Relaxed crystal structures

Li2CrO4 (Pmn21), relaxed in r2SCAN:
{"group": "Pmn2_1", "cell": {"a": 6.676, "b": 5.193, "c": 5.057}, "sites": [["Li", "4b", 0.2488, 0.1775, 0], ["Cr", "2a", 0, 0.6835, 0.0067], ["O", "2a", 0, 0.3738, 0.9408], ["O", "2a", 0, 0.7297, 0.3277], ["O", "4b", 0.1997, 0.8207, 0.8817]]}

LiCrSnO4 (Imma), relaxed in r2SCAN:
{"group": "Imma", "cell": {"a": 6.231, "b": 5.887, "c": 8.552}, "sites": [["Li", "4e", 0, 0.25, 0.3772], ["Cr", "4a", 0, 0, 0], ["Sn", "4d", 0.25, 0.25, 0.75], ["O", "8h", 0, 0.9845, 0.2361], ["O", "8i", 0.2192, 0.25, 0.9893]]}

LiPtCrO4 (Imma), relaxed in r2SCAN:
{"group": "Imma", "cell": {"a": 6.118, "b": 5.823, "c": 8.442}, "sites": [["Li", "4e", 0, 0.25, 0.3872], ["Cr", "4a", 0, 0, 0], ["Pt", "4d", 0.25, 0.25, 0.75], ["O", "8h", 0, 0.978, 0.2366], ["O", "8i", 0.2211, 0.25, 0.9899]]}

LiPtCrO4 (Imma), relaxed in PBEsol:
{"group": "Imma", "cell": {"a": 6.142, "b": 5.735, "c": 8.449}, "sites": [["Li", "4e", 0, 0.25, 0.3872], ["Cr", "4a", 0, 0, 0], ["Pt", "4d", 0.25, 0.25, 0.75], ["O", "8h", 0, 0.9795, 0.2341], ["O", "8i", 0.2213, 0.25, 0.9893]]}

LiCrHfO4 (Imma), relaxed in r2SCAN:
{"group": "Imma", "cell": {"a": 6.32, "b": 5.882, "c": 8.507}, "sites": [["Li", "4e", 0, 0.25, 0.3733], ["Cr", "4a", 0, 0, 0], ["Hf", "4d", 0.25, 0.25, 0.75], ["O", "8h", 0, 0.9815, 0.2381], ["O", "8i", 0.2164, 0.25, 0.9925]]}

LiCrTaO4 (Imma), relaxed in r2SCAN:
{"group": "Imma", "cell": {"a": 6.065, "b": 5.77, "c": 9.42}, "sites": [["Li", "4e", 0, 0.25, 0.4056], ["Cr", "4a", 0, 0, 0], ["Ta", "4d", 0.25, 0.25, 0.75], ["O", "8h", 0, 0.9763, 0.2644], ["O", "8i", 0.2266, 0.25, 0.9609]]}

LiAgCrO4 (Cmcm), relaxed in r2SCAN:
{"group": "Cmcm", "cell": {"a": 5.708, "b": 8.716, "c": 6.912}, "sites": [["Li", "4a", 0, 0, 0], ["Cr", "4c", 0, 0.3414, 0.25], ["Ag", "4c", 0, 0.6985, 0.25], ["O", "8f", 0, 0.2294, 0.0592], ["O", "8g", 0.2382, 0.4506, 0.25]]}

NaLiCrO4 (Cmcm), relaxed in r2SCAN:
{"group": "Cmcm", "cell": {"a": 5.664, "b": 8.537, "c": 6.961}, "sites": [["Li", "4a", 0, 0, 0], ["Cr", "4c", 0, 0.3411, 0.25], ["Na", "4c", 0, 0.694, 0.25], ["O", "8f", 0, 0.2284, 0.0611], ["O", "8g", 0.2381, 0.4527, 0.25]]}
